Relaxed surfaces of Sc3AlN2 (P63/mmc)

Miller indices refer to the conventional cell with roughly a = 3.2 Å, c = 19.6 Å. A slab's termination, or an adsorbate's site, needn't be the most stable one. Unless it was free, the lattice is the bulk crystal's, which may come from another functional.

A (10-10) slab (8 Al, 16 N and 24 Sc atoms), relaxed in PBEsol:
48
Lattice="3.1731 0 0 0 19.601 0 0 0 28.6398" pbc="T T F"
Al 0 4.9 7.968
Sc 1.587 2.474 8.473
Sc 1.587 7.327 8.473
N 0 1.376 9.335
N 0 8.425 9.335
Sc 1.587 0.084 10.314
Al 1.587 4.9 10.299
Sc 1.587 9.717 10.314
N 0 11.045 11.12
N 0 18.357 11.12
Sc 0 2.552 11.167
Sc 0 7.249 11.167
Sc 1.587 12.214 11.939
Sc 1.587 17.188 11.939
N 1.587 1.348 12.057
N 1.587 8.452 12.057
Sc 0 0.032 12.968
Sc 0 9.769 12.968
Al 0 14.701 13.016
Al 0 4.9 13.081
N 1.587 11.134 13.819
N 1.587 18.267 13.819
Sc 1.587 2.49 13.934
Sc 1.587 7.311 13.934
Sc 0 12.29 14.706
Sc 0 17.111 14.706
N 0 1.334 14.82
N 0 8.467 14.82
Al 1.587 4.9 15.624
Al 1.587 14.701 15.559
Sc 1.587 9.832 15.672
Sc 1.587 19.569 15.672
N 0 11.149 16.583
N 0 18.253 16.583
Sc 0 2.413 16.701
Sc 0 7.387 16.701
N 1.587 1.244 17.52
N 1.587 8.556 17.52
Sc 1.587 12.352 17.473
Sc 1.587 17.049 17.473
Sc 0 9.884 18.326
Al 0 14.701 18.341
Sc 0 19.517 18.326
N 1.587 11.176 19.305
N 1.587 18.225 19.305
Sc 0 12.274 20.167
Sc 0 17.127 20.167
Al 1.587 14.701 20.671

A (0001) slab (2 Al, 4 N and 6 Sc atoms), relaxed in PBEsol with the first 5 atoms held:
12
Lattice="3.1731 0 0 -1.5865 2.748 0 0 0 32.084" pbc="T T F"
Sc 1.587 0.916 12.416
Al 0 0 14.833
Sc 1.587 0.916 17.25
N 0 1.832 18.404
Sc 0 0 19.734
Sc 0 1.832 7.467
N 1.587 0.916 8.612
Sc 0 0 9.944
N 0 1.832 11.279
N 1.587 0.916 21.051
Sc 0 1.832 22.221
Al 0 0 24.596

A (10-11) slab (8 Al, 16 N and 24 Sc atoms), relaxed in PBEsol with the first 24 atoms held:
48
Lattice="3.1731 0 0 1.5865 19.7927 0 0 0 28.6247" pbc="T T F"
N 3.173 10.514 11.943
Sc 1.587 19.03 12.212
N 1.587 7.753 12.481
Al 3.173 4.09 12.893
N 3.173 17.585 12.935
Sc 1.587 11.529 13.011
Sc 1.587 1.569 13.464
Sc 3.173 8.943 13.573
Sc 1.587 16.316 13.682
Sc 1.587 6.356 14.135
N 3.173 0.3 14.211
Al 3.173 13.795 14.253
N 1.587 10.132 14.665
Sc 3.173 18.648 14.934
N 3.173 7.371 15.203
Al 1.587 3.708 15.614
Sc 3.173 11.147 15.732
N 1.587 17.204 15.656
Sc 3.173 1.187 16.186
Sc 1.587 8.561 16.294
Sc 3.173 15.935 16.403
Sc 3.173 5.975 16.857
N 3.173 19.711 16.933
Al 1.587 13.414 16.975
Al 3.173 4.803 7.968
Sc 1.587 2.296 8.094
N 3.173 1.078 8.784
Sc 1.587 7.18 8.78
Sc 3.173 19.439 9.589
N 3.173 8.147 9.783
N 1.587 18.014 10.233
Al 1.587 4.468 10.272
Sc 3.173 1.986 10.754
Sc 3.173 16.754 10.925
Sc 1.587 9.335 10.957
Sc 3.173 6.724 11.412
N 1.587 0.671 11.474
Al 1.587 14.228 11.821
N 3.173 9.72 17.385
Sc 1.587 18.29 17.556
N 1.587 7.02 17.901
Sc 1.587 10.802 18.395
N 3.173 16.829 18.37
Sc 3.173 8.193 18.894
Sc 1.587 15.619 19.076
Al 3.173 13.103 19.447
N 1.587 9.39 20.121
Sc 3.173 10.369 20.976

A (20-21) slab (16 Al, 32 N and 48 Sc atoms), relaxed in PBEsol with the first 54 atoms held:
96
Lattice="3.1731 0 0 1.5865 39.2982 0 0 0 29.5793" pbc="T T F"
N 1.587 1.006 11.769
Sc 1.587 29.137 11.904
N 3.173 17.97 12.04
Al 1.587 34.026 12.247
N 1.587 8.13 12.268
Sc 3.173 21.774 12.307
Sc 1.587 11.933 12.535
Sc 3.173 26.596 12.645
Sc 1.587 38.914 12.59
Al 3.173 4.504 12.932
Sc 1.587 16.756 12.873
N 3.173 30.4 12.911
N 1.587 20.559 13.14
Sc 3.173 9.392 13.275
N 3.173 37.523 13.411
Al 3.173 14.28 13.618
N 1.587 27.683 13.639
Sc 1.587 2.029 13.677
Sc 1.587 31.486 13.906
Sc 1.587 6.851 14.015
Sc 3.173 19.169 13.96
Sc 1.587 36.309 14.244
N 1.587 10.655 14.282
Al 3.173 24.057 14.303
N 3.173 0.814 14.51
Sc 3.173 28.945 14.646
N 1.587 17.778 14.781
N 3.173 7.937 15.01
Sc 1.587 21.582 15.048
Al 3.173 33.833 14.988
Sc 3.173 11.741 15.276
Sc 3.173 38.722 15.331
Sc 1.587 26.404 15.386
Sc 3.173 16.563 15.614
Al 1.587 4.312 15.674
N 1.587 30.208 15.652
N 3.173 20.367 15.881
Sc 1.587 9.2 16.016
N 1.587 37.331 16.152
Sc 3.173 1.837 16.418
Al 1.587 14.088 16.359
N 3.173 27.49 16.38
Sc 3.173 31.294 16.647
Sc 1.587 18.977 16.702
Sc 3.173 6.659 16.756
N 3.173 10.463 17.023
Al 1.587 23.865 17.044
Sc 3.173 36.116 16.985
N 1.587 0.622 17.251
Sc 1.587 28.753 17.387
N 3.173 17.586 17.522
Al 1.587 33.641 17.73
N 1.587 7.745 17.751
Sc 3.173 21.39 17.789
Al 3.173 4.883 7.97
Sc 1.587 2.394 8.273
Sc 1.587 7.302 8.618
N 3.173 1.23 9.046
Al 3.173 24.376 9.335
N 3.173 8.339 9.554
Sc 1.587 21.889 9.64
Sc 3.173 39.158 9.947
Sc 1.587 26.794 9.969
Al 1.587 4.701 10.29
N 3.173 20.725 10.414
Sc 1.587 9.57 10.651
N 1.587 37.784 10.678
N 3.173 27.875 10.885
Sc 3.173 2.266 10.951
Sc 3.173 7.017 11.276
Sc 1.587 19.342 11.322
Sc 3.173 36.565 11.438
N 3.173 10.817 11.581
Al 1.587 24.239 11.665
Sc 1.587 11.574 18.015
Sc 1.587 38.547 17.972
Sc 3.173 26.265 18.199
Sc 1.587 16.341 18.346
N 3.173 30.001 18.395
N 1.587 20.148 18.58
Sc 3.173 9.015 18.651
N 3.173 37.149 18.883
Al 3.173 13.901 18.999
N 1.587 27.366 19.134
Sc 3.173 18.78 19.326
Sc 1.587 31.155 19.325
N 1.587 10.263 19.743
Sc 1.587 35.994 19.675
Sc 3.173 28.621 20.032
N 1.587 17.4 20.239
Al 3.173 33.52 20.213
Sc 3.173 11.306 20.671
Sc 3.173 16.238 21.015
N 1.587 29.892 21.158
Al 1.587 13.739 21.319
Sc 3.173 30.938 21.936
